Relaxed point defects in SiCu5AsS7 (P21)

Each is one defect in a periodic cell, named by the atoms that it adds and removes. Nearby atoms may have rearranged, and its site needn't be the most stable one. Unless it was free, the lattice is the bulk crystal's, which may come from another functional.

One interstitial As atom (As9Cu40S56Si8, charge +1), loosely relaxed in r2SCAN:
113
Lattice="12.7215 0 -0.0236 3.1512 0 12.8744 6.3607 -12.1806 -0.0118" pbc="T T T"
Cu 16.56 -12.048 0.65
S 10.174 -9.849 0.821
S 16.547 -9.805 0.772
S 5.862 -6.984 0.807
S 12.212 -6.995 0.79
S 3.823 -3.757 0.848
S 10.177 -3.763 0.828
S 12.23 -0.911 0.767
Cu 10.076 -12.116 0.93
Si 12.185 -9.252 0.896
Si 5.843 -9.242 0.875
Cu 3.728 -6.027 0.944
Cu 10.079 -6.033 0.934
Si 5.836 -3.169 0.936
Si 12.191 -3.174 0.884
S 5.845 -0.909 0.871
S 9.058 -0.643 2.406
Cu 19.567 -12.098 2.595
S 6.869 -9.822 2.615
S 13.228 -9.82 2.63
Cu 15.417 -9.051 2.641
S 13.226 -3.74 2.624
Cu 13.239 -12.104 2.69
Cu 9.049 -9.058 2.671
S 8.987 -6.818 2.741
S 15.339 -6.811 2.719
Cu 6.852 -6.008 2.675
Cu 13.193 -6.026 2.667
S 6.893 -3.726 2.667
Cu 2.692 -2.981 2.699
Cu 9.117 -2.896 2.7
S 2.606 -0.742 2.728
As 16.403 -12.143 4.311
S 12.141 -0.732 4.433
S 9.961 -9.899 4.548
S 16.357 -9.92 4.485
Cu 12.093 -9.119 4.543
Cu 18.452 -9.09 4.49
S 12.142 -6.86 4.498
S 5.759 -6.838 4.479
Cu 12.131 -2.979 4.53
S 5.662 -0.695 4.534
As 9.903 -12.127 4.573
As 10.038 -6.123 4.588
As 16.376 -6.08 4.565
S 10.044 -3.866 4.582
S 3.622 -3.841 4.564
Cu 5.743 -2.996 4.583
As 8.32 -1.406 5.22
Cu 19.495 -12.112 6.313
S 6.869 -9.868 6.363
S 13.251 -9.936 6.367
Cu 15.385 -9.156 6.391
Cu 8.995 -9.083 6.419
S 15.356 -6.874 6.403
S 8.976 -6.824 6.438
Cu 6.793 -6.127 6.363
Cu 13.213 -6.076 6.364
S 6.818 -3.877 6.422
S 13.249 -3.815 6.372
Cu 15.375 -3.025 6.414
S 2.535 -0.76 6.411
Cu 6.718 -0.031 6.516
Cu 9.13 -3.189 6.59
S 8.651 -1.044 7.365
As 12.208 -9.154 8.209
As 18.562 -9.122 8.19
S 12.281 -6.927 8.238
Cu 16.489 -6.075 8.234
As 12.232 -3.049 8.221
S 12.256 -0.801 8.212
Cu 9.94 -12.111 8.25
S 10.082 -9.871 8.277
S 16.46 -9.887 8.283
S 5.883 -6.897 8.268
Cu 10.155 -6.156 8.285
S 16.432 -3.818 8.29
As 5.787 -3.038 8.261
S 10.163 -3.91 8.426
S 5.635 -0.796 8.373
Cu 16.592 -12.103 8.471
S 13.247 -9.892 10.049
S 19.602 -9.866 10.029
Cu 13.15 -12.13 10.099
Cu 19.509 -12.094 10.06
Cu 9.017 -9.094 10.129
Cu 15.379 -9.098 10.126
Cu 13.196 -6.06 10.106
Cu 6.822 -6.035 10.123
S 6.877 -3.79 10.071
S 13.261 -3.811 10.053
Cu 15.375 -2.995 10.13
S 9.006 -6.809 10.189
S 15.383 -6.809 10.156
Cu 9.006 -3.002 10.179
S 15.316 -0.714 10.185
S 8.961 -0.717 10.315
Cu 18.497 -9.06 11.831
Cu 12.164 -9.072 11.86
Si 10.057 -6.216 11.911
Si 16.415 -6.22 11.889
Cu 5.795 -2.987 11.887
Cu 12.153 -3.023 11.861
S 12.04 -0.753 11.889
Si 3.694 -0.126 11.902
S 10.047 -10.044 11.985
S 16.396 -10.045 12.011
S 12.073 -6.805 11.975
S 18.432 -6.798 11.968
S 10.033 -3.961 12.035
S 16.395 -3.959 11.992
S 5.704 -0.722 11.996
Si 10.048 -0.122 11.986

One interstitial As atom (As9Cu40S56Si8, charge +2, atomic moments summing to 0.8 μB), loosely relaxed in r2SCAN:
113
Lattice="12.7215 0 -0.0236 3.1512 0 12.8744 6.3607 -12.1806 -0.0118" pbc="T T T"
Cu 16.513 -12.064 0.742
S 10.174 -9.856 0.826
S 16.53 -9.816 0.812
S 5.844 -7.005 0.797
S 12.221 -7.012 0.81
S 10.181 -3.766 0.839
S 5.843 -0.915 0.837
S 12.234 -0.915 0.783
Si 5.833 -9.259 0.902
Si 12.187 -9.272 0.917
Cu 10.095 -6.036 0.936
S 3.799 -3.768 0.858
Si 5.8 -3.165 0.862
Si 12.203 -3.174 0.902
Cu 10.071 -12.122 0.966
Cu 3.716 -6.035 0.974
Cu 19.543 -12.097 2.626
S 6.858 -9.822 2.644
S 6.869 -3.826 2.569
S 13.241 -3.752 2.633
S 9.131 -0.635 2.623
Cu 13.274 -12.153 2.68
S 13.222 -9.856 2.656
Cu 9.043 -9.059 2.654
Cu 15.405 -9.069 2.696
S 9.016 -6.824 2.743
Cu 6.865 -6.108 2.667
Cu 13.194 -6.037 2.681
Cu 2.693 -2.952 2.711
Cu 9.108 -2.947 2.69
S 15.343 -6.823 2.754
S 2.577 -0.721 2.76
Cu 18.486 -9.058 4.54
S 12.179 -6.891 4.519
S 5.78 -6.812 4.517
Cu 12.16 -2.976 4.543
S 5.812 -0.789 4.545
S 12.22 -0.729 4.509
As 9.918 -12.095 4.609
As 16.528 -12.085 4.565
S 9.891 -9.858 4.568
S 16.382 -9.881 4.551
Cu 12.049 -9.151 4.565
As 10.082 -6.157 4.602
As 16.377 -6.092 4.596
S 10.102 -3.909 4.578
S 3.58 -3.84 4.588
Cu 5.707 -3.182 4.562
As 7.827 -2.06 4.681
Cu 19.527 -12.108 6.401
S 6.885 -9.859 6.408
S 13.252 -9.913 6.374
Cu 15.377 -9.107 6.426
S 15.349 -6.837 6.437
Cu 6.867 -6.135 6.383
Cu 13.203 -6.053 6.38
S 13.253 -3.795 6.402
Cu 15.371 -2.978 6.447
Cu 6.955 -0.029 6.411
Cu 9.02 -9.073 6.485
S 9.023 -6.818 6.471
S 6.91 -3.86 6.483
Cu 9.128 -2.998 6.538
S 2.575 -0.721 6.481
S 9.164 -0.66 6.592
As 12.216 -9.136 8.223
As 18.572 -9.104 8.221
As 12.231 -3.027 8.244
Cu 10.137 -12.138 8.256
S 10.115 -9.883 8.31
S 16.464 -9.844 8.316
S 5.895 -6.873 8.285
S 12.282 -6.905 8.254
Cu 10.173 -6.082 8.305
Cu 16.499 -6.057 8.263
S 16.441 -3.799 8.302
As 5.793 -3.011 8.33
S 5.882 -0.785 8.271
S 12.281 -0.79 8.287
S 10.137 -3.826 8.362
Cu 16.59 -12.077 8.469
Cu 13.157 -12.112 10.119
Cu 19.567 -12.114 10.135
S 13.252 -9.876 10.067
S 19.608 -9.869 10.055
Cu 9.021 -9.089 10.139
Cu 13.191 -6.05 10.125
S 6.884 -3.794 10.114
S 13.257 -3.805 10.069
Cu 15.371 -2.989 10.142
Cu 15.373 -9.074 10.157
S 9.016 -6.801 10.18
S 15.382 -6.79 10.177
Cu 6.828 -6.037 10.153
Cu 9.01 -2.992 10.151
S 8.981 -0.711 10.222
S 15.387 -0.702 10.165
Cu 12.154 -9.073 11.874
Cu 18.506 -9.062 11.854
Si 10.058 -6.227 11.909
Si 16.419 -6.226 11.911
Cu 5.773 -2.991 11.916
Cu 12.155 -3.018 11.879
Si 3.714 -0.123 11.914
Si 10.037 -0.115 11.939
S 10.038 -10.044 12.007
S 16.399 -10.047 12.016
S 12.075 -6.805 11.991
S 18.436 -6.8 11.991
S 10.031 -3.96 12.001
S 16.385 -3.96 12.007
S 12.045 -0.751 11.966
S 5.722 -0.72 12.005

S in place of one Cu atom (As8Cu39S57Si8, charge +1), loosely relaxed in r2SCAN:
112
Lattice="12.7215 0 -0.0236 3.1512 0 12.8744 6.3607 -12.1806 -0.0118" pbc="T T T"
S 10.171 -9.856 0.838
S 16.548 -9.872 0.837
S 5.861 -7.009 0.824
S 12.224 -7.015 0.813
S 3.826 -3.775 0.848
S 10.19 -3.772 0.843
S 5.834 -0.925 0.827
Cu 10.075 -12.127 0.904
Si 5.834 -9.266 0.935
Si 12.186 -9.275 0.913
Si 5.836 -3.184 0.929
Si 12.204 -3.187 0.931
S 12.223 -0.917 0.902
Cu 16.444 -12.14 0.968
Cu 3.733 -6.039 0.973
Cu 10.1 -6.043 0.955
S 13.229 -9.844 2.644
Cu 13.187 -12.13 2.68
Cu 19.576 -12.112 2.718
S 6.875 -9.832 2.669
Cu 9.068 -9.069 2.703
Cu 15.414 -9.073 2.676
Cu 6.85 -6.026 2.686
Cu 13.21 -6.041 2.682
S 13.248 -3.76 2.659
S 6.877 -3.747 2.663
Cu 2.712 -2.988 2.699
Cu 9.07 -2.993 2.701
S 2.625 -0.743 2.713
S 8.994 -6.83 2.758
S 15.357 -6.832 2.753
S 8.966 -0.754 2.769
S 16.332 -9.939 4.54
Cu 18.425 -9.085 4.512
S 5.778 -6.839 4.515
S 12.152 -6.838 4.523
Cu 12.104 -3.011 4.55
S 12.094 -0.757 4.515
S 5.777 -0.744 4.535
As 3.675 -0.002 4.529
As 16.361 -12.175 4.588
S 10.004 -9.933 4.562
Cu 12.109 -9.093 4.558
As 10.051 -6.074 4.583
As 16.4 -6.082 4.587
S 10.005 -3.851 4.562
S 3.651 -3.847 4.566
Cu 5.749 -2.994 4.569
S 2.519 -0.831 6.231
Cu 8.879 -9.022 6.283
Cu 13.235 -12.166 6.416
Cu 19.517 -12.16 6.358
S 6.81 -9.911 6.381
S 13.287 -9.906 6.361
Cu 15.418 -9.097 6.417
S 8.997 -6.793 6.446
S 15.372 -6.835 6.435
Cu 6.823 -6.064 6.39
Cu 13.238 -6.022 6.362
S 6.913 -3.819 6.38
S 13.279 -3.77 6.381
Cu 9.049 -3.036 6.444
Cu 15.446 -3.032 6.447
S 8.997 -0.773 6.452
As 12.312 -9.064 8.198
As 18.536 -9.128 8.223
As 5.927 -3.046 8.235
As 12.231 -3.039 8.231
Cu 16.513 -12.166 8.266
S 9.661 -11.479 8.284
S 16.45 -9.905 8.297
S 9.877 -9.552 8.298
S 5.909 -6.896 8.276
S 12.336 -6.843 8.265
Cu 10.194 -6.072 8.278
Cu 16.52 -6.064 8.269
S 10.136 -3.808 8.308
S 16.516 -3.809 8.29
S 5.904 -0.875 8.261
S 12.273 -0.805 8.274
Cu 13.225 -12.154 10.064
S 13.239 -9.908 10.064
S 19.534 -9.925 10.083
Cu 15.376 -9.104 10.145
S 6.915 -3.825 10.09
S 13.276 -3.783 10.073
Cu 9.042 -3.027 10.147
Cu 15.448 -3.047 10.133
Cu 19.503 -12.166 10.169
S 9.036 -6.772 10.196
S 15.403 -6.812 10.185
Cu 6.822 -6.062 10.152
Cu 13.229 -6.02 10.162
S 9.031 -0.735 10.189
Cu 8.868 -9.025 10.3
S 15.259 -0.827 10.401
Cu 12.163 -9.086 11.874
Cu 18.495 -9.095 11.909
Si 10.08 -6.218 11.942
Si 16.436 -6.236 11.923
Cu 5.82 -2.989 11.885
Cu 12.166 -3.005 11.885
Si 10.037 -0.144 11.937
S 10.036 -10.062 12.032
S 16.382 -10.061 12.014
S 12.09 -6.819 12
S 18.449 -6.83 12.001
S 10.051 -3.968 12.032
S 16.428 -3.976 12.036
S 5.708 -0.722 11.976
S 12.045 -0.742 12.044
Si 3.69 -0.157 12.026

Cu in place of one S atom (As8Cu41S55Si8, charge +1), relaxed in r2SCAN:
112
Lattice="12.7215 0 -0.0236 3.1512 0 12.8744 6.3607 -12.1806 -0.0118" pbc="T T T"
S 10.182 -9.864 0.834
S 16.516 -9.844 0.835
S 5.841 -7.007 0.82
S 12.211 -7.007 0.823
S 10.171 -3.76 0.845
S 5.85 -0.918 0.826
S 12.199 -0.918 0.799
Cu 16.427 -12.117 0.946
Si 5.809 -9.262 0.885
Si 12.194 -9.266 0.927
S 3.81 -3.763 0.855
Si 5.825 -3.179 0.93
Si 12.187 -3.182 0.917
Cu 10.075 -12.135 0.957
Cu 3.709 -6.034 0.978
Cu 10.083 -6.03 0.957
Cu 19.586 -12.134 2.609
S 6.886 -9.851 2.614
Cu 9.065 -9.037 2.638
Cu 13.194 -12.121 2.681
S 13.207 -9.83 2.689
Cu 15.432 -9.07 2.743
Cu 6.827 -6.027 2.691
Cu 13.196 -6.032 2.694
S 6.863 -3.743 2.669
S 13.224 -3.74 2.66
Cu 2.706 -3 2.724
Cu 9.056 -2.984 2.708
S 8.976 -6.808 2.765
S 15.346 -6.82 2.77
S 2.63 -0.756 2.779
S 8.979 -0.738 2.766
Cu 18.256 -9.001 4.169
S 9.869 -9.924 4.548
S 5.771 -6.829 4.544
S 12.116 -6.831 4.527
S 5.77 -0.733 4.543
S 12.123 -0.697 4.466
As 16.344 -12.171 4.607
S 16.322 -9.922 4.637
Cu 12.004 -9.09 4.576
As 10.021 -6.054 4.599
As 16.361 -6.067 4.626
S 3.622 -3.829 4.61
S 9.985 -3.824 4.584
Cu 5.735 -2.994 4.58
Cu 12.106 -2.972 4.571
As 3.666 -0.002 4.612
Cu 7.017 -9.958 6.147
Cu 13.227 -0.322 6.32
Cu 13.2 -12.129 6.403
S 13.222 -9.868 6.391
Cu 6.826 -6.075 6.443
Cu 13.178 -6.044 6.393
S 6.886 -3.801 6.403
S 13.238 -3.786 6.404
Cu 15.357 -9.087 6.509
Cu 9.371 -8.989 6.456
S 8.99 -6.809 6.472
S 15.325 -6.826 6.455
Cu 9.018 -3.012 6.467
Cu 15.376 -2.995 6.462
S 2.652 -0.715 6.514
S 8.983 -0.746 6.464
As 18.653 -9.195 8.07
As 12.22 -9.112 8.249
Cu 10.169 -12.155 8.336
Cu 16.497 -12.114 8.287
S 16.507 -9.865 8.314
S 5.883 -6.945 8.285
S 12.266 -6.879 8.282
Cu 10.159 -6.052 8.31
Cu 16.508 -6.075 8.268
S 10.098 -3.793 8.33
S 16.47 -3.813 8.306
As 5.847 -3.046 8.25
As 12.194 -3.043 8.254
S 5.905 -0.807 8.282
S 12.235 -0.794 8.286
S 10.1 -9.901 8.363
S 19.593 -9.866 10.025
Cu 13.189 -12.132 10.137
Cu 19.536 -12.104 10.121
S 13.267 -9.887 10.066
Cu 6.818 -6.062 10.139
S 6.885 -3.81 10.084
S 13.243 -3.791 10.084
Cu 15.38 -3.01 10.137
Cu 8.994 -9.08 10.165
Cu 15.406 -9.072 10.151
S 9.015 -6.793 10.198
S 15.377 -6.789 10.191
Cu 13.186 -6.034 10.156
Cu 9.008 -2.993 10.163
S 9.018 -0.703 10.197
S 15.367 -0.721 10.184
Cu 18.496 -9.078 11.849
Cu 12.158 -9.081 11.872
Si 10.054 -6.218 11.928
Si 16.416 -6.222 11.923
Cu 5.79 -2.994 11.89
Cu 12.142 -2.987 11.889
Si 3.69 -0.141 11.931
Si 10.055 -0.13 11.931
S 10.034 -10.053 12.014
S 16.394 -10.05 12.032
S 12.067 -6.813 12.012
S 18.431 -6.81 11.997
S 10.029 -3.957 12.031
S 16.391 -3.958 12.019
S 5.707 -0.723 12.014
S 12.071 -0.717 11.998

Cu in place of one S atom (As8Cu41S55Si8, charge -1), loosely relaxed in r2SCAN:
112
Lattice="12.7215 0 -0.0236 3.1512 0 12.8744 6.3607 -12.1806 -0.0118" pbc="T T T"
S 10.158 -9.884 0.846
S 16.483 -9.872 0.831
S 5.803 -7.024 0.801
S 12.189 -7.011 0.822
Cu 10.113 -5.964 0.837
S 3.806 -3.769 0.836
S 10.184 -3.707 0.822
S 5.852 -0.917 0.81
S 12.26 -0.892 0.842
Cu 16.462 -12.152 0.939
Si 5.768 -9.279 0.867
Si 12.171 -9.287 0.944
Si 5.818 -3.175 0.924
Si 12.199 -3.153 0.906
Cu 10.071 -12.157 0.985
Cu 3.691 -6.032 0.978
Cu 8.967 -8.899 2.49
S 6.867 -9.837 2.597
S 8.889 -6.649 2.569
S 13.218 -3.742 2.642
Cu 13.219 -12.171 2.689
S 13.188 -9.873 2.695
Cu 6.727 -6.021 2.677
Cu 13.197 -6.025 2.66
S 6.843 -3.746 2.653
Cu 2.698 -3.047 2.717
Cu 19.721 -12.092 2.809
Cu 15.418 -9.099 2.752
S 15.334 -6.848 2.758
Cu 9.075 -3.055 2.757
S 2.705 -0.816 2.831
S 9.011 -0.797 2.754
Cu 18.197 -8.979 4.098
S 12.193 -6.787 4.52
S 5.857 -0.878 4.535
S 12.112 -0.778 4.49
As 10.194 -12.033 4.564
S 16.317 -9.95 4.647
Cu 12.096 -9.064 4.623
S 9.807 -9.017 4.586
S 5.753 -6.835 4.557
As 9.936 -6.379 4.607
As 16.337 -6.099 4.632
S 9.964 -4.032 4.58
S 3.599 -3.867 4.601
Cu 5.717 -3.106 4.591
Cu 12.032 -3.069 4.553
As 9.991 -0.023 4.612
Cu 8.138 -10.517 4.983
Cu 13.352 -0.251 6.231
S 13.21 -9.941 6.4
Cu 13.182 -6.036 6.406
S 6.878 -3.823 6.424
S 13.241 -3.786 6.393
Cu 9.035 -3.08 6.402
Cu 15.368 -3.003 6.445
Cu 6.867 -0.027 6.395
Cu 15.336 -9.136 6.529
S 15.313 -6.87 6.469
Cu 6.726 -6.085 6.49
S 9.022 -0.804 6.46
S 2.748 -0.742 6.456
Cu 9.184 -8.891 6.707
S 8.88 -6.677 6.669
As 18.706 -9.241 8.003
As 12.186 -9.131 8.245
As 5.838 -3.049 8.243
As 12.215 -3.002 8.227
S 12.296 -0.755 8.221
Cu 16.535 -12.116 8.262
S 16.522 -9.866 8.332
S 5.828 -6.984 8.336
S 12.245 -6.883 8.274
Cu 16.478 -6.083 8.277
S 16.456 -3.822 8.301
S 10.122 -3.749 8.326
S 5.914 -0.812 8.287
Cu 3.81 0 8.337
S 10.063 -9.937 8.413
Cu 10.168 -5.997 8.39
S 19.55 -9.849 10.047
Cu 13.201 -12.125 10.131
Cu 19.543 -12.09 10.089
S 13.253 -9.876 10.068
Cu 15.405 -9.076 10.147
Cu 6.796 -6.06 10.149
Cu 13.173 -6.017 10.132
S 6.885 -3.81 10.08
S 13.244 -3.775 10.07
Cu 15.385 -3.011 10.135
Cu 8.95 -9.08 10.181
S 8.986 -6.796 10.215
S 15.349 -6.79 10.202
Cu 9.011 -2.99 10.16
S 9.035 -0.701 10.179
S 15.369 -0.725 10.2
Cu 12.145 -9.095 11.886
Cu 18.445 -9.073 11.857
Si 10.034 -6.22 11.929
Si 16.395 -6.223 11.929
Cu 5.787 -2.983 11.879
Cu 12.135 -2.973 11.869
Si 3.699 -0.142 11.941
Si 10.057 -0.132 11.921
S 10.018 -10.056 12.014
S 16.363 -10.05 12.036
S 12.045 -6.822 11.967
S 18.408 -6.808 12.003
S 10.028 -3.96 12.027
S 16.396 -3.954 12.011
S 5.718 -0.714 12.005
S 12.077 -0.707 11.978

Cu in place of one S atom (As8Cu41S55Si8, charge -3), loosely relaxed in r2SCAN:
112
Lattice="12.7215 0 -0.0236 3.1512 0 12.8744 6.3607 -12.1806 -0.0118" pbc="T T T"
Si 12.163 -9.073 0.582
S 5.925 -0.965 0.745
S 16.52 -9.883 0.841
S 12.242 -0.899 0.813
Cu 16.421 -12.179 0.869
Cu 10.177 -12.107 0.947
S 10.166 -9.821 0.923
Si 5.824 -9.301 0.938
S 5.835 -7.039 0.86
S 12.182 -6.8 0.913
S 3.834 -3.768 0.869
S 10.198 -3.743 0.909
Si 5.844 -3.15 0.928
Cu 10.025 -6 0.985
Si 12.209 -3.149 0.956
Cu 3.733 -6.025 1.052
S 13.182 -9.765 2.411
Cu 13.162 -12.05 2.604
Cu 19.61 -12.136 2.674
S 6.863 -9.85 2.674
Cu 15.339 -9.089 2.704
Cu 6.813 -6.041 2.726
S 6.864 -3.763 2.67
S 13.263 -3.682 2.694
Cu 2.755 -2.969 2.736
Cu 9.031 -2.95 2.747
S 8.968 -0.706 2.742
Cu 9.065 -9.057 2.757
S 8.963 -6.821 2.79
S 15.34 -6.836 2.81
Cu 13.23 -5.957 2.774
S 2.683 -0.722 2.761
Cu 12.092 -9.068 4.34
S 16.329 -9.949 4.545
S 12.105 -6.812 4.541
S 12.145 -0.756 4.502
S 5.805 -0.741 4.481
As 10.055 -12.172 4.617
S 9.991 -9.933 4.609
Cu 18.427 -9.122 4.551
S 5.766 -6.865 4.56
As 16.389 -6.077 4.644
As 10.01 -6.048 4.624
S 3.649 -3.833 4.61
S 9.989 -3.811 4.598
Cu 5.759 -2.998 4.608
Cu 12.11 -3.009 4.617
As 10.018 -0.007 4.6
S 13.288 -9.763 6.149
Cu 13.273 -12.035 6.251
S 6.849 -9.932 6.4
Cu 8.964 -9.086 6.435
Cu 6.829 -6.088 6.438
S 13.263 -3.876 6.411
S 6.866 -3.84 6.45
S 8.971 -0.77 6.444
Cu 13.197 -0.012 6.393
Cu 15.436 -9.155 6.492
S 15.347 -6.873 6.454
S 8.986 -6.832 6.454
Cu 13.169 -6.162 6.494
Cu 15.396 -3.051 6.473
Cu 8.994 -3.029 6.497
S 2.623 -0.788 6.457
Cu 10.04 -12.087 8.233
As 12.236 -9.575 8.23
As 18.482 -9.188 8.207
Cu 16.562 -6.088 8.21
As 12.201 -3.109 8.233
As 5.841 -2.83 8.249
S 12.244 -0.859 8.249
S 12.29 -12.083 8.264
S 9.931 -9.797 8.342
S 12.262 -7.171 8.292
S 5.909 -6.947 8.307
Cu 10.227 -6.191 8.303
S 10.122 -3.923 8.297
S 16.519 -3.845 8.3
Cu 10.115 -0.006 8.29
S 16.418 -9.919 8.39
S 6.849 -3.871 10.039
S 13.277 -3.915 10.027
S 19.526 -10.019 10.057
Cu 13.141 -6.185 10.092
Cu 8.995 -3.158 10.11
Cu 15.399 -3.053 10.122
Cu 13.203 -0.097 10.145
Cu 13.381 -12.127 10.218
Cu 8.888 -9.113 10.226
S 8.996 -6.827 10.235
S 15.429 -6.621 10.208
Cu 6.787 -6.104 10.187
S 9.081 -0.902 10.152
S 15.427 -0.757 10.167
S 13.378 -9.859 10.308
Cu 14.985 -8.606 11.011
Cu 18.873 -8.927 11.816
Si 10.218 -0.121 11.802
Cu 16.572 -10.087 11.884
Cu 12.203 -3.202 11.858
Cu 5.849 -2.993 11.869
Si 3.738 -0.164 11.918
S 10.015 -10.068 12.033
Cu 12.124 -9.093 11.999
S 12.041 -6.817 12.039
Si 10.027 -6.238 11.96
Si 16.386 -6.133 12.002
S 10.03 -4.008 12.035
S 12.175 -0.97 11.973
S 5.757 -0.723 12.018
S 18.406 -6.759 12.077
S 16.423 -3.885 12.063

Cu in place of one Si atom (As8Cu41S56Si7, charge -3), relaxed in r2SCAN:
112
Lattice="12.7215 0 -0.0236 3.1512 0 12.8744 6.3607 -12.1806 -0.0118" pbc="T T T"
Cu 16.494 -12.145 0.839
S 10.195 -9.858 0.842
S 16.543 -9.852 0.815
Si 12.231 -9.253 0.828
S 5.846 -7.004 0.818
S 12.208 -6.964 0.821
S 10.192 -3.786 0.847
S 12.276 -0.923 0.827
Si 5.824 -9.267 0.916
S 3.804 -3.801 0.866
Si 12.192 -3.173 0.923
S 5.806 -0.975 0.862
Cu 10.085 -12.165 0.973
Cu 3.711 -6.056 0.993
Cu 10.069 -6.05 0.972
Si 5.797 -3.08 0.964
Cu 13.222 -12.168 2.637
S 13.204 -9.843 2.621
S 9.011 -0.716 2.63
Cu 19.556 -12.116 2.699
S 6.872 -9.831 2.654
Cu 9.081 -9.094 2.689
Cu 15.392 -9.106 2.684
Cu 6.826 -6.055 2.695
Cu 13.206 -6.026 2.693
S 6.865 -3.784 2.66
S 13.231 -3.739 2.662
Cu 2.706 -2.974 2.718
Cu 9.049 -2.958 2.688
S 15.338 -6.855 2.77
S 8.978 -6.846 2.778
S 2.622 -0.73 2.804
Cu 12.098 -9.103 4.537
Cu 18.437 -9.109 4.54
S 5.759 -6.849 4.541
S 12.122 -6.835 4.519
Cu 5.743 -2.992 4.547
S 5.826 -0.739 4.528
S 12.103 -0.73 4.525
S 16.332 -9.955 4.559
S 9.987 -9.939 4.577
As 10.017 -6.06 4.607
As 16.379 -6.075 4.599
S 3.631 -3.829 4.594
S 9.969 -3.81 4.566
Cu 12.078 -2.985 4.557
As 3.691 -0.005 4.635
As 9.955 -0.03 4.581
Cu 13.234 -12.154 6.397
Cu 19.504 -12.134 6.392
S 6.874 -9.875 6.399
S 13.24 -9.885 6.382
Cu 9.019 -9.108 6.445
S 15.34 -6.851 6.438
S 8.978 -6.839 6.447
Cu 6.831 -6.038 6.402
Cu 13.189 -6.044 6.382
S 6.887 -3.781 6.399
S 13.237 -3.783 6.388
Cu 15.373 -3.001 6.437
Cu 15.391 -9.126 6.458
Cu 9.032 -2.994 6.466
S 2.568 -0.743 6.463
S 9.027 -0.732 6.527
As 12.201 -9.126 8.237
As 18.553 -9.114 8.235
Cu 16.503 -6.056 8.25
As 5.837 -3.017 8.24
As 12.192 -3.021 8.245
S 5.829 -0.792 8.243
Cu 10.085 -12.151 8.251
S 10.088 -9.885 8.309
S 16.462 -9.898 8.331
S 5.898 -6.858 8.284
S 12.254 -6.881 8.26
Cu 10.137 -6.081 8.275
S 10.108 -3.828 8.317
S 16.458 -3.795 8.297
S 12.251 -0.779 8.294
Cu 16.463 -12.169 8.376
Cu 13.203 -12.142 10.066
S 13.258 -9.896 10.056
S 19.601 -9.887 10.07
Cu 13.175 -6.059 10.141
Cu 6.826 -6.031 10.149
S 6.875 -3.795 10.077
S 13.249 -3.818 10.062
Cu 8.987 -2.957 10.098
Cu 15.371 -2.997 10.137
S 8.934 -0.734 10.115
Cu 19.54 -12.141 10.164
Cu 9.01 -9.087 10.153
Cu 15.367 -9.058 10.168
S 9.022 -6.791 10.208
S 15.382 -6.761 10.178
S 15.404 -0.709 10.178
Cu 12.178 -9.1 11.881
Cu 18.484 -9.066 11.874
Si 10.049 -6.15 11.938
Si 16.413 -6.206 11.926
Cu 5.81 -2.982 11.906
Cu 12.207 -2.959 11.873
Si 3.724 -0.149 11.929
Cu 10.049 -0.088 11.931
S 10.04 -10.054 12.023
S 16.383 -9.952 12.005
S 12.053 -6.816 12.008
S 18.43 -6.786 11.991
S 10.028 -3.93 12.035
S 16.399 -3.94 12.021
S 5.74 -0.702 11.992
S 12.173 -0.749 11.996
